Relaxed crystal structures

HfBeB (I41md), relaxed in r2SCAN:
{"group": "I4_1md", "cell": {"a": 3.4, "c": 11.665}, "sites": [["Hf", "4a", 0, 0, 0], ["Be", "4a", 0, 0, 0.5818], ["B", "4a", 0, 0, 0.4149]]}

HfBeB (Pmmm), relaxed in r2SCAN:
{"group": "Pmmm", "cell": {"a": 3.362, "b": 5.827, "c": 3.454}, "sites": [["Hf", "1a", 0, 0, 0], ["Hf", "1f", 0.5, 0.5, 0], ["B", "2n", 0, 0.347, 0.5], ["Be", "2p", 0.5, 0.1782, 0.5]]}
